Relaxed structures from a DFT study of interstitial N in a stack of monoclinic HfO2(010) between TiN(001) electrodes

They can include metastable forms and reference structures, such as a clean host or a free molecule. Learned potentials proposed many of the starting structures, and made any amorphous part.

A periodic cell (Hf56N61O112Ti60), relaxed in r2SCAN:
289
Lattice="10.59 0 0 3.6134 10.0883 0 0.1023 0.1834 29.9502" pbc="T T T"
Ti 3.287 1.392 0.034
N 10.059 4.486 -0.003
Ti 8.023 4.906 0.034
N 5.953 5.312 0.025
Ti 3.885 5.816 0.002
N 12.415 6.165 0.033
Ti 10.389 6.588 0.006
Ti 6.273 7.42 0.032
Ti 8.645 9.106 0.013
N 6.572 9.485 0.021
N 9.407 0.256 0.073
Ti 7.367 0.667 0.058
N 5.303 1.096 0.071
Ti 9.695 2.374 0.078
Ti 5.701 3.187 0.059
Ti 12.062 4.125 0.067
N 10.703 8.679 0.074
Ti 4.471 9.846 0.076
Ti 12.693 8.262 0.175
N 7.37 0.696 2.143
N 3.258 1.52 2.091
Ti 1.204 1.936 2.097
N 9.738 2.386 2.123
Ti 7.685 2.814 2.131
N 5.631 3.214 2.113
Ti 3.578 3.639 2.07
N 1.517 4.048 2.108
Ti 10.056 4.496 2.115
N 7.998 4.903 2.111
Ti 5.945 5.321 2.111
N 3.889 5.733 2.096
N 10.362 6.583 2.127
Ti 8.31 6.996 2.128
N 6.262 7.405 2.113
Ti 4.217 7.821 2.096
N 12.728 8.258 2.137
N 8.614 9.092 2.137
Ti 6.57 9.5 2.131
N 4.504 9.927 2.13
Ti 9.423 0.292 2.165
Ti 5.307 1.099 2.158
Ti 12.412 6.143 2.164
Ti 10.65 8.675 2.179
N 5.312 1.116 4.239
Ti 3.251 1.532 4.21
N 1.202 1.953 4.2
Ti 9.734 2.389 4.226
N 7.681 2.807 4.233
Ti 5.626 3.231 4.208
N 3.572 3.63 4.201
Ti 1.512 4.056 4.218
N 5.943 5.316 4.232
Ti 3.895 5.731 4.239
N 4.196 7.836 4.231
Ti 12.728 8.273 4.24
N 6.558 9.516 4.248
Ti 4.498 9.93 4.234
N 9.421 0.28 4.256
Ti 7.373 0.698 4.27
N 10.048 4.491 4.251
Ti 8.001 4.913 4.251
N 12.42 6.163 4.255
Ti 10.355 6.594 4.251
N 8.308 7.004 4.267
Ti 6.247 7.416 4.258
N 10.671 8.689 4.286
Ti 8.62 9.086 4.277
Ti 9.419 0.319 6.348
Ti 5.314 1.131 6.317
N 3.251 1.526 6.321
Ti 1.197 1.96 6.285
N 9.727 2.401 6.326
Ti 7.669 2.827 6.325
Ti 3.57 3.613 6.311
N 1.519 4.056 6.325
N 3.887 5.722 6.333
Ti 12.409 6.173 6.314
N 4.492 9.94 6.34
N 7.366 0.722 6.373
N 5.624 3.22 6.365
Ti 10.056 4.509 6.404
N 7.998 4.915 6.373
Ti 5.943 5.309 6.353
N 10.364 6.599 6.41
Ti 8.305 7.016 6.403
N 6.244 7.414 6.358
Ti 4.186 7.828 6.361
N 12.733 8.283 6.378
Ti 10.67 8.689 6.425
N 8.612 9.118 6.37
Ti 6.545 9.513 6.369
Ti 7.353 0.844 8.437
N 5.298 1.133 8.438
Ti 3.243 1.542 8.393
N 1.188 1.94 8.368
Ti 9.744 2.438 8.387
N 7.666 2.845 8.434
N 3.562 3.571 8.431
Ti 1.557 3.901 8.376
Ti 7.92 4.858 8.441
Ti 3.968 5.611 8.379
N 12.524 6.008 8.38
Ti 6.161 7.42 8.413
Ti 8.57 9.208 8.393
Ti 4.484 10.001 8.398
N 9.426 0.347 8.524
Ti 5.597 3.162 8.53
Ti 10.47 6.653 8.523
N 4.16 7.813 8.478
Ti 12.787 8.305 8.483
N 10.069 4.561 8.589
N 5.943 5.302 8.578
N 8.339 7.025 8.584
N 10.62 8.795 8.596
N 6.526 9.515 8.566
N 12.247 6.695 9.534
O 9.781 2.564 10.436
O 1.516 4.027 10.443
O 7.516 0.777 10.55
O 3.13 1.452 10.46
O 3.81 5.427 10.459
O 6.27 7.443 10.504
O 4.44 9.99 10.544
O 5.286 3.308 10.589
O 7.9 5.017 10.597
O 12.641 8.735 10.665
Hf 10.203 4.479 10.777
Hf 8.213 6.996 10.771
Hf 10.598 8.997 10.758
O 8.512 9.085 10.756
Hf 6.365 9.615 10.804
Hf 9.566 0.671 10.902
O 10.197 6.74 10.889
Hf 5.75 5.134 11.205
Hf 3.224 3.259 11.257
Hf 2.956 7.041 11.407
O 4.839 6.743 12.331
O 9.715 4.197 12.796
O 4.234 4.286 12.791
O 12.556 6.155 12.838
O 10.957 9.068 12.844
O 9.47 1.311 12.851
O 4.125 1.691 12.927
O 1.847 3.245 12.94
O 6.754 4.304 12.89
O 3.252 8.695 12.933
O 6.258 9.278 12.864
O 8.374 6.822 12.96
Hf 5.446 2.964 13.849
Hf 10.749 2.747 13.864
Hf 4.838 7.945 13.894
Hf 9.919 7.764 13.963
Hf 8.242 4.987 14.114
Hf 2.782 4.936 14.19
Hf 12.742 9.883 14.225
Hf 3.781 0.23 14.262
O 10.854 0.956 14.877
O 5.611 1.125 14.861
O 4.552 6.142 14.892
O 10.023 6.051 14.905
O 8.647 8.78 15.169
O 9.449 3.628 15.333
O 6.835 3.704 15.333
O 4.188 3.644 15.356
O 1.456 3.695 15.363
O 11.307 8.654 15.355
O 6.036 8.819 15.388
O 3.392 8.681 15.482
O 7.318 6.191 15.608
O 8.232 1.062 15.679
O 2.864 1.188 15.708
O 12.641 6.091 15.779
Hf 5.587 5.142 16.346
Hf 10.123 10.159 16.364
Hf 10.896 5.074 16.453
Hf 4.758 10.128 16.472
Hf 8.18 2.811 16.822
Hf 7.348 7.864 16.814
Hf 2.883 2.875 16.886
Hf 12.662 7.818 16.882
O 1.158 1.798 17.521
O 6.462 1.766 17.49
O 5.63 6.849 17.483
O 10.9 6.812 17.529
O 8.785 9.248 17.777
O 4.323 4.247 17.861
O 6.966 4.226 17.948
O 9.599 4.204 17.873
O 3.491 9.274 17.941
O 1.668 4.236 17.997
O 6.15 9.275 17.971
O 11.431 9.259 17.973
O 3.816 1.8 18.327
O 9.084 1.776 18.34
O 8.258 6.819 18.315
O 2.978 6.821 18.379
Hf 10.822 2.846 19.023
Hf 5.565 2.863 18.988
Hf 4.717 7.883 19.026
Hf 9.985 7.891 18.991
Hf 8.246 5.074 19.433
Hf 12.695 10.137 19.443
Hf 7.42 10.151 19.426
Hf 2.977 5.091 19.469
O 5.561 1.115 20.087
O 10.824 1.113 20.088
O 4.722 6.138 20.092
O 9.992 6.152 20.095
O 1.542 3.711 20.477
O 6.843 3.699 20.469
O 9.476 3.697 20.549
O 5.978 8.774 20.463
O 8.63 8.769 20.527
O 11.267 8.757 20.489
O 4.206 3.707 20.564
O 3.339 8.756 20.562
O 2.909 1.109 20.91
O 7.329 6.157 20.89
O 8.191 1.107 20.969
O 12.671 6.16 20.953
Hf 5.636 5.1 21.602
Hf 10.911 5.112 21.574
Hf 4.753 10.203 21.589
Hf 10.061 10.181 21.607
Hf 2.914 2.814 22.045
Hf 7.331 7.881 21.988
Hf 12.647 7.909 22.028
Hf 8.242 2.819 22.106
O 1.176 1.832 22.685
O 10.945 6.806 22.74
O 5.596 6.851 22.697
O 6.476 1.768 22.818
O 9.621 4.318 23.02
O 1.763 4.227 23.101
O 6.96 4.216 23.104
O 4.333 4.255 23.101
O 6.145 9.305 23.07
O 8.748 9.316 23.079
O 11.425 9.278 23.119
O 3.464 9.373 23.051
O 8.27 6.837 23.429
O 9.288 1.806 23.545
O 3.755 1.806 23.606
O 2.968 6.941 23.59
Hf 10.894 3.027 24.212
Hf 9.959 7.884 24.166
Hf 4.727 8.08 24.163
Hf 5.479 2.881 24.272
Hf 3.009 5.187 24.544
Hf 8.182 5.134 24.595
Hf 7.359 10.05 24.626
Hf 12.631 10.086 24.655
O 5.216 1.231 25.528
O 11.866 4.792 25.46
O 4.748 6.536 25.524
O 0.917 1.832 25.645
O 9.38 3.768 25.625
O 6.801 3.908 25.608
O 9.627 6.337 25.581
O 8.576 8.703 25.592
O 11.162 8.866 25.57
O 5.875 9.055 25.612
O 4.139 3.938 25.717
O 3.313 8.848 25.689
O 7.995 1.333 25.773
Hf 10.019 10.14 26.629
Hf 6.038 5.435 26.918
Hf 10.525 4.867 27.046
Hf 7.915 2.861 27.221
Hf 8.497 7.271 27.238
Hf 4.567 8.13 27.231
Hf 1.162 1.831 27.636
O 8.133 5.067 27.732
O 3.185 1.825 27.809
Hf 3.718 3.752 27.779
O 4.121 5.934 27.848
O 6.438 7.365 27.755
O 9.878 2.81 27.889
O 5.836 3.522 27.893
O 1.642 4.049 27.885
O 10.384 6.658 27.933
O 4.497 9.993 27.937
O 8.902 9.163 27.985
O 7.328 1.086 28.063
N 4.275 8.008 29.761
N 1.281 2.082 29.896
N 7.803 2.991 29.902
N 3.683 3.808 29.893
N 8.414 7.173 29.882

A periodic cell (Hf56N61O112Ti60), relaxed in r2SCAN:
289
Lattice="10.59 0 0 3.6134 10.0883 0 0.1023 0.1834 29.9502" pbc="T T T"
Ti 7.367 0.63 0.043
Ti 3.28 1.358 0.013
Ti 5.692 3.151 0.048
Ti 8.013 4.874 0.015
N 5.946 5.279 0.012
N 12.406 6.129 0.021
Ti 6.269 7.38 0.018
Ti 8.635 9.072 -0.002
N 6.564 9.452 0.011
N 9.4 0.217 0.061
N 5.294 1.061 0.06
Ti 9.687 2.34 0.066
Ti 1.468 4.085 0.058
N 10.697 8.639 0.067
Ti 4.46 9.813 0.063
Ti 12.682 8.224 0.162
N 7.359 0.651 2.131
Ti 5.299 1.053 2.147
N 3.248 1.478 2.079
Ti 1.194 1.896 2.09
N 9.729 2.34 2.113
Ti 7.679 2.762 2.123
N 5.621 3.168 2.092
Ti 3.562 3.599 2.063
N 1.507 4.003 2.108
Ti 10.05 4.448 2.111
N 7.989 4.857 2.093
Ti 5.933 5.276 2.104
N 3.878 5.688 2.088
Ti 12.405 6.094 2.14
N 10.354 6.536 2.116
Ti 8.299 6.954 2.117
N 6.251 7.362 2.095
Ti 4.205 7.773 2.094
N 12.719 8.212 2.131
N 8.605 9.049 2.121
Ti 6.563 9.457 2.12
N 4.493 9.883 2.113
Ti 9.411 0.249 2.152
Ti 10.64 8.629 2.171
N 9.407 0.225 4.235
N 5.3 1.062 4.237
Ti 3.244 1.481 4.217
N 1.19 1.9 4.197
Ti 9.724 2.332 4.217
N 7.667 2.749 4.232
Ti 5.612 3.174 4.175
N 3.561 3.578 4.205
Ti 1.502 4.008 4.217
N 10.037 4.431 4.241
Ti 7.985 4.845 4.236
N 5.927 5.258 4.215
Ti 3.874 5.675 4.231
N 12.404 6.105 4.249
N 8.295 6.945 4.235
Ti 6.234 7.358 4.23
N 4.183 7.779 4.213
Ti 12.715 8.206 4.248
N 6.546 9.46 4.23
Ti 4.491 9.878 4.212
Ti 7.356 0.651 4.253
Ti 10.347 6.523 4.255
N 10.657 8.633 4.264
Ti 8.604 9.036 4.256
Ti 9.408 0.226 6.323
Ti 5.302 1.089 6.322
N 3.242 1.471 6.319
Ti 1.196 1.91 6.29
N 9.713 2.324 6.337
Ti 7.634 2.751 6.336
Ti 3.569 3.556 6.327
N 1.505 3.997 6.339
Ti 5.916 5.229 6.324
N 3.865 5.669 6.341
N 6.233 7.343 6.343
Ti 4.177 7.766 6.328
N 12.71 8.209 6.343
Ti 6.545 9.45 6.349
N 4.487 9.879 6.321
N 7.351 0.647 6.385
N 5.604 3.157 6.352
Ti 10.031 4.42 6.378
N 7.971 4.838 6.355
Ti 12.396 6.101 6.369
N 10.343 6.524 6.374
Ti 8.296 6.93 6.356
Ti 10.641 8.63 6.372
N 8.598 9.048 6.361
N 5.3 1.073 8.437
Ti 3.236 1.481 8.386
N 1.192 1.896 8.361
Ti 9.756 2.247 8.418
N 7.627 2.748 8.438
N 3.54 3.538 8.45
Ti 1.519 3.934 8.397
Ti 7.904 4.799 8.435
Ti 3.914 5.637 8.424
Ti 6.197 7.311 8.414
N 4.172 7.769 8.392
Ti 12.758 8.274 8.395
Ti 8.588 9.064 8.41
Ti 4.461 9.904 8.39
N 9.418 0.226 8.456
Ti 7.333 0.726 8.502
N 10.024 4.392 8.536
N 5.912 5.226 8.466
N 12.419 6.126 8.523
Ti 10.317 6.544 8.479
N 8.286 6.937 8.498
N 6.521 9.428 8.519
N 10.631 8.648 8.565
Ti 5.567 3.149 8.753
O 3.201 1.286 10.416
O 9.835 2.25 10.445
O 4.444 9.897 10.439
O 7.625 0.552 10.512
O 1.511 4.162 10.542
O 7.977 4.944 10.524
O 3.849 5.557 10.473
O 6.304 7.274 10.54
O 12.626 8.304 10.526
O 8.509 8.945 10.508
O 5.275 3.396 10.601
N 10.391 6.48 10.565
Hf 12.556 6.253 10.731
Hf 9.95 4.225 10.763
Hf 6.356 9.456 10.752
Hf 10.592 8.813 10.962
Hf 8.316 6.912 11.114
Hf 9.603 0.342 11.238
Hf 3.191 3.007 11.348
Hf 5.677 5.289 11.537
O 1.682 2.669 12.644
O 9.529 7.877 12.573
O 4.077 4.178 12.81
O 9.685 4.328 12.796
O 7.349 6.309 12.758
O 4.57 6.557 12.768
O 6.404 9.194 12.806
O 11.638 9.273 12.766
O 4.205 1.616 12.88
O 9.399 1.564 12.934
O 6.702 3.952 12.882
O 12.342 6.266 12.851
O 3.591 9.341 12.897
Hf 10.787 2.853 13.844
Hf 4.854 8.168 13.826
Hf 5.386 2.917 13.926
Hf 10.978 7.458 13.867
Hf 8.102 5.016 14.133
Hf 3.118 5.38 14.21
Hf 3.886 0.134 14.288
Hf 12.804 10.167 14.309
O 5.658 1.158 14.874
O 9.819 6.179 14.858
O 10.858 1.203 15.029
O 1.575 3.973 15.173
O 4.484 6.408 15.236
O 11.365 8.844 15.337
O 9.474 3.742 15.395
O 6.823 3.784 15.387
O 4.216 3.861 15.382
O 3.427 8.835 15.442
O 6.057 8.906 15.365
O 8.636 8.926 15.432
O 12.398 6.482 15.453
O 2.94 1.278 15.649
O 7.285 6.257 15.645
O 8.213 1.196 15.742
Hf 10.858 5.174 16.337
Hf 6.484 0.106 16.393
Hf 1.214 0.145 16.46
Hf 5.642 5.234 16.455
Hf 8.196 2.907 16.842
Hf 2.921 2.962 16.838
Hf 7.431 7.955 16.82
Hf 12.701 7.978 16.886
O 6.464 1.843 17.521
O 1.224 1.905 17.511
O 10.962 6.894 17.505
O 5.731 6.91 17.609
O 4.348 4.306 17.907
O 9.642 4.313 17.88
O 1.701 4.357 17.891
O 8.85 9.342 17.934
O 3.542 9.367 17.929
O 6.987 4.307 17.993
O 11.491 9.335 17.971
O 6.201 9.37 17.954
O 3.833 1.876 18.317
O 3.034 6.876 18.285
O 8.347 6.877 18.301
O 9.123 1.872 18.352
Hf 5.582 2.915 19.002
Hf 10.859 2.943 18.979
Hf 10.042 7.938 18.994
Hf 4.754 7.962 19.015
Hf 3.847 0.128 19.42
Hf 9.12 0.149 19.447
Hf 2.995 5.166 19.433
Hf 8.283 5.15 19.439
O 5.562 1.198 20.136
O 10.858 1.201 20.076
O 4.695 6.23 20.122
O 10.007 6.223 20.128
O 1.573 3.791 20.43
O 6.866 3.759 20.494
O 6.007 8.844 20.458
O 11.297 8.83 20.492
O 4.216 3.789 20.575
O 9.505 3.764 20.554
O 3.357 8.839 20.555
O 8.663 8.829 20.572
O 2.923 1.175 20.914
O 7.324 6.232 20.872
O 12.665 6.242 20.91
O 8.204 1.172 20.969
Hf 6.461 0.138 21.61
Hf 1.16 0.183 21.568
Hf 5.643 5.163 21.587
Hf 10.938 5.163 21.568
Hf 2.939 2.872 22.032
Hf 7.351 7.94 21.985
Hf 12.664 7.967 22.007
Hf 8.254 2.883 22.092
O 1.187 1.897 22.672
O 5.618 6.901 22.707
O 10.972 6.851 22.747
O 6.499 1.812 22.831
O 9.64 4.366 23.029
O 3.483 9.425 23.046
O 1.782 4.284 23.084
O 4.354 4.301 23.11
O 6.971 4.268 23.103
O 11.441 9.322 23.118
O 6.157 9.362 23.068
O 8.766 9.366 23.106
O 8.287 6.874 23.423
O 9.3 1.851 23.542
O 3.765 1.852 23.605
O 2.99 6.979 23.566
Hf 4.737 8.125 24.137
Hf 10.909 3.061 24.191
Hf 9.972 7.915 24.159
Hf 5.497 2.909 24.257
Hf 3.032 5.232 24.532
Hf 8.194 5.162 24.582
Hf 7.371 10.088 24.624
Hf 12.642 10.127 24.638
O 5.219 1.26 25.531
O 11.89 4.811 25.458
O 4.744 6.573 25.522
O 0.913 1.844 25.63
O 9.388 3.787 25.623
O 6.815 3.925 25.601
O 9.639 6.357 25.579
O 8.577 8.722 25.597
O 11.173 8.89 25.567
O 5.883 9.071 25.612
O 4.161 3.981 25.723
O 3.315 8.874 25.676
O 7.984 1.357 25.761
Hf 10.015 10.147 26.618
Hf 6.029 5.427 26.905
Hf 10.539 4.866 27.024
Hf 7.916 2.862 27.205
Hf 8.494 7.267 27.223
Hf 4.574 8.132 27.185
Hf 1.152 1.817 27.611
O 8.121 5.06 27.732
O 6.434 7.354 27.75
O 3.178 1.805 27.797
Hf 3.716 3.734 27.756
O 4.115 5.916 27.845
O 9.874 2.789 27.882
O 5.831 3.504 27.885
O 1.637 4.021 27.879
O 10.38 6.643 27.932
O 4.488 9.979 27.935
O 8.91 9.152 27.984
O 7.336 1.076 28.057
N 4.268 7.977 29.768
N 1.276 2.047 29.89
N 7.796 2.959 29.901
N 3.678 3.774 29.881
N 10.152 4.634 29.945
Ti 3.981 5.967 29.938
Ti 10.483 6.733 29.942
N 8.406 7.139 29.873

A periodic cell (Hf56N61O112Ti60), relaxed in r2SCAN:
289
Lattice="10.59 0 0 3.6134 10.0883 0 0.1023 0.1834 29.9502" pbc="T T T"
Ti 3.339 1.403 0.029
N 10.107 4.493 0.015
Ti 8.069 4.912 0.033
N 6.005 5.321 0.033
Ti 3.937 5.827 0.005
N 12.466 6.176 0.036
Ti 6.328 7.422 0.036
Ti 8.697 9.11 0.013
N 6.626 9.497 0.033
N 9.461 0.263 0.078
Ti 7.423 0.678 0.05
N 5.352 1.105 0.082
Ti 9.744 2.381 0.082
Ti 5.746 3.199 0.061
Ti 1.522 4.128 0.072
N 10.758 8.682 0.078
Ti 4.526 9.856 0.08
Ti 12.746 8.272 0.182
N 7.431 0.702 2.15
N 3.32 1.53 2.095
Ti 1.265 1.951 2.104
N 9.799 2.392 2.133
Ti 7.748 2.814 2.143
N 5.693 3.219 2.118
Ti 3.636 3.65 2.083
N 1.578 4.056 2.122
Ti 10.118 4.5 2.133
N 8.06 4.908 2.119
Ti 6.008 5.326 2.124
N 3.951 5.74 2.103
N 10.425 6.588 2.132
Ti 8.371 7.002 2.13
N 6.326 7.411 2.115
Ti 4.281 7.825 2.121
N 12.791 8.266 2.147
N 8.679 9.098 2.143
Ti 6.64 9.506 2.144
N 4.567 9.936 2.13
Ti 9.481 0.303 2.172
Ti 5.372 1.103 2.167
Ti 12.474 6.146 2.158
Ti 10.71 8.682 2.182
Ti 3.328 1.546 4.233
N 1.277 1.965 4.216
Ti 9.813 2.389 4.238
Ti 5.699 3.235 4.213
N 3.647 3.642 4.216
Ti 1.59 4.068 4.228
N 6.016 5.319 4.246
Ti 3.965 5.736 4.242
N 4.273 7.843 4.227
N 6.636 9.522 4.248
Ti 4.576 9.948 4.231
N 9.497 0.29 4.258
Ti 7.448 0.707 4.277
N 5.388 1.122 4.255
N 7.756 2.809 4.256
N 10.124 4.493 4.263
Ti 8.07 4.91 4.267
N 12.494 6.169 4.255
Ti 10.432 6.592 4.279
N 8.386 7.002 4.269
Ti 6.331 7.412 4.253
Ti 12.8 8.278 4.26
N 10.747 8.692 4.286
Ti 8.699 9.09 4.282
Ti 9.519 0.311 6.349
Ti 5.403 1.149 6.341
N 3.341 1.542 6.335
Ti 1.292 1.989 6.314
Ti 3.66 3.638 6.328
Ti 4.287 7.846 6.326
N 4.592 9.958 6.336
N 7.46 0.717 6.404
N 9.821 2.402 6.374
Ti 7.753 2.824 6.363
N 5.706 3.226 6.392
N 1.604 4.077 6.351
Ti 10.135 4.493 6.391
N 8.076 4.902 6.403
Ti 6.024 5.301 6.367
N 3.97 5.746 6.357
Ti 12.503 6.174 6.357
N 10.454 6.591 6.404
Ti 8.407 6.987 6.417
N 6.342 7.41 6.361
N 12.819 8.284 6.36
Ti 10.752 8.69 6.412
N 8.705 9.112 6.381
Ti 6.65 9.518 6.362
Ti 3.327 1.552 8.398
N 1.306 1.992 8.383
N 3.635 3.636 8.401
Ti 1.654 4.075 8.417
Ti 6.286 7.397 8.425
N 4.293 7.861 8.391
Ti 12.896 8.301 8.415
Ti 8.703 9.186 8.408
Ti 4.583 9.975 8.404
N 9.549 0.318 8.483
Ti 7.482 0.83 8.492
N 5.409 1.131 8.46
Ti 9.887 2.404 8.489
N 7.746 2.817 8.482
Ti 8.033 4.814 8.486
N 6.016 5.294 8.545
Ti 3.985 5.768 8.453
N 12.543 6.216 8.522
Ti 10.506 6.533 8.516
N 6.65 9.5 8.518
Ti 5.629 3.183 8.632
N 10.157 4.482 8.632
N 8.419 6.995 8.559
N 10.761 8.726 8.56
O 3.288 1.332 10.411
O 4.603 9.967 10.433
O 7.801 0.624 10.546
O 10.002 2.401 10.501
O 1.812 4.36 10.527
O 4.044 5.853 10.471
O 6.425 7.387 10.509
O 12.803 8.394 10.53
O 5.17 3.341 10.571
O 7.925 4.988 10.641
N 10.543 6.6 10.637
O 8.673 9.014 10.662
Hf 8.452 6.901 10.829
Hf 10.752 8.885 10.772
Hf 6.498 9.484 10.786
Hf 12.819 6.428 11.131
Hf 9.793 0.45 11.2
Hf 10.416 4.254 11.175
Hf 5.813 5.135 11.273
Hf 3.161 2.967 11.467
O 1.262 2.923 12.463
O 6.693 3.925 12.809
O 4.072 4.292 12.771
O 11.28 8.847 12.782
O 6.345 9.199 12.785
O 9.21 1.439 12.935
O 9.434 4.224 12.937
O 11.723 5.709 12.858
O 3.285 6.808 12.864
O 8.843 6.938 12.873
O 3.554 9.372 12.858
O 3.882 1.735 12.992
O 6.168 6.381 12.971
Hf 4.806 7.892 13.695
Hf 5.35 2.953 13.922
Hf 7.818 5.362 13.919
Hf 10.656 7.166 13.882
Hf 10.51 2.758 13.954
Hf 2.853 5.241 14.212
Hf 12.658 9.945 14.24
Hf 3.7 0.113 14.307
O 5.546 1.098 14.743
O 10.69 1.046 14.996
O 9.565 6.044 15.12
O 4.368 6.267 15.097
O 1.442 3.819 15.216
O 6.701 3.797 15.342
O 11.166 8.694 15.316
O 5.857 8.816 15.299
O 4.07 3.758 15.362
O 12.18 6.377 15.415
O 3.247 8.692 15.424
O 8.458 8.89 15.399
O 9.457 3.546 15.54
O 7.072 6.28 15.608
O 8.082 1.075 15.682
O 2.774 1.176 15.696
Hf 9.962 10.121 16.318
Hf 10.72 5.033 16.417
Hf 5.49 5.17 16.421
Hf 4.646 10.116 16.425
Hf 8.051 2.815 16.803
Hf 2.774 2.873 16.839
Hf 7.273 7.909 16.821
Hf 12.527 7.893 16.865
O 6.294 1.776 17.446
O 1.065 1.813 17.503
O 5.574 6.848 17.581
O 10.858 6.786 17.568
O 4.217 4.239 17.889
O 1.58 4.256 17.925
O 3.387 9.286 17.922
O 6.058 9.3 17.943
O 8.716 9.277 17.905
O 11.343 9.27 17.948
O 6.86 4.234 17.969
O 9.508 4.249 17.956
O 3.703 1.813 18.328
O 8.97 1.803 18.346
O 2.917 6.793 18.257
O 8.203 6.819 18.293
Hf 5.467 2.853 18.971
Hf 10.736 2.856 18.988
Hf 4.621 7.899 19.003
Hf 9.911 7.879 18.981
Hf 2.885 5.099 19.424
Hf 8.164 5.079 19.426
Hf 7.347 10.151 19.399
Hf 12.605 10.163 19.426
O 5.471 1.138 20.108
O 10.736 1.127 20.079
O 4.587 6.173 20.117
O 9.873 6.178 20.149
O 1.463 3.73 20.443
O 5.898 8.786 20.449
O 6.76 3.705 20.48
O 3.249 8.775 20.549
O 11.19 8.776 20.483
O 4.118 3.73 20.561
O 9.399 3.707 20.577
O 8.556 8.785 20.568
O 2.832 1.117 20.91
O 7.224 6.182 20.876
O 12.564 6.188 20.908
O 8.112 1.118 20.972
Hf 5.553 5.116 21.569
Hf 10.837 5.121 21.555
Hf 4.683 10.217 21.556
Hf 9.983 10.191 21.592
Hf 2.859 2.817 22.023
Hf 7.264 7.89 21.977
Hf 12.576 7.915 22.004
Hf 8.174 2.83 22.095
O 1.117 1.841 22.678
O 5.532 6.86 22.701
O 6.421 1.775 22.829
O 10.897 6.805 22.756
O 9.574 4.331 23.047
O 3.409 9.382 23.041
O 1.717 4.235 23.089
O 6.908 4.233 23.106
O 4.287 4.262 23.098
O 6.092 9.324 23.066
O 8.699 9.337 23.104
O 11.369 9.282 23.114
O 8.218 6.857 23.434
O 9.244 1.815 23.544
O 3.711 1.826 23.605
O 2.922 6.952 23.585
Hf 4.684 8.093 24.132
Hf 10.859 3.023 24.191
Hf 9.917 7.901 24.157
Hf 5.447 2.902 24.258
Hf 2.973 5.192 24.512
Hf 8.167 5.135 24.568
Hf 7.336 10.069 24.606
Hf 12.589 10.088 24.626
O 5.184 1.252 25.528
O 11.849 4.802 25.457
O 4.754 6.573 25.532
O 0.942 1.866 25.646
O 9.363 3.768 25.639
O 6.792 3.929 25.608
O 9.61 6.344 25.581
O 8.548 8.723 25.614
O 11.129 8.881 25.568
O 5.851 9.06 25.608
O 4.125 3.978 25.725
O 3.288 8.876 25.687
O 7.967 1.347 25.765
Hf 10.002 10.168 26.62
Hf 6.049 5.452 26.916
Hf 10.534 4.872 27.031
Hf 7.932 2.872 27.201
Hf 8.514 7.279 27.228
Hf 4.604 8.166 27.167
Hf 1.189 1.848 27.621
O 8.154 5.076 27.745
O 3.216 1.842 27.827
Hf 3.74 3.774 27.769
O 6.464 7.382 27.763
O 9.903 2.811 27.897
O 5.86 3.531 27.902
O 1.665 4.059 27.889
O 4.151 5.956 27.871
O 10.411 6.659 27.934
O 4.535 10.006 27.948
O 8.938 9.166 28.003
O 7.354 1.093 28.065
N 4.329 8.021 29.811
N 1.331 2.091 29.908
N 7.849 2.998 29.92
N 3.732 3.819 29.898
Ti 10.544 6.778 29.942
N 8.465 7.178 29.895
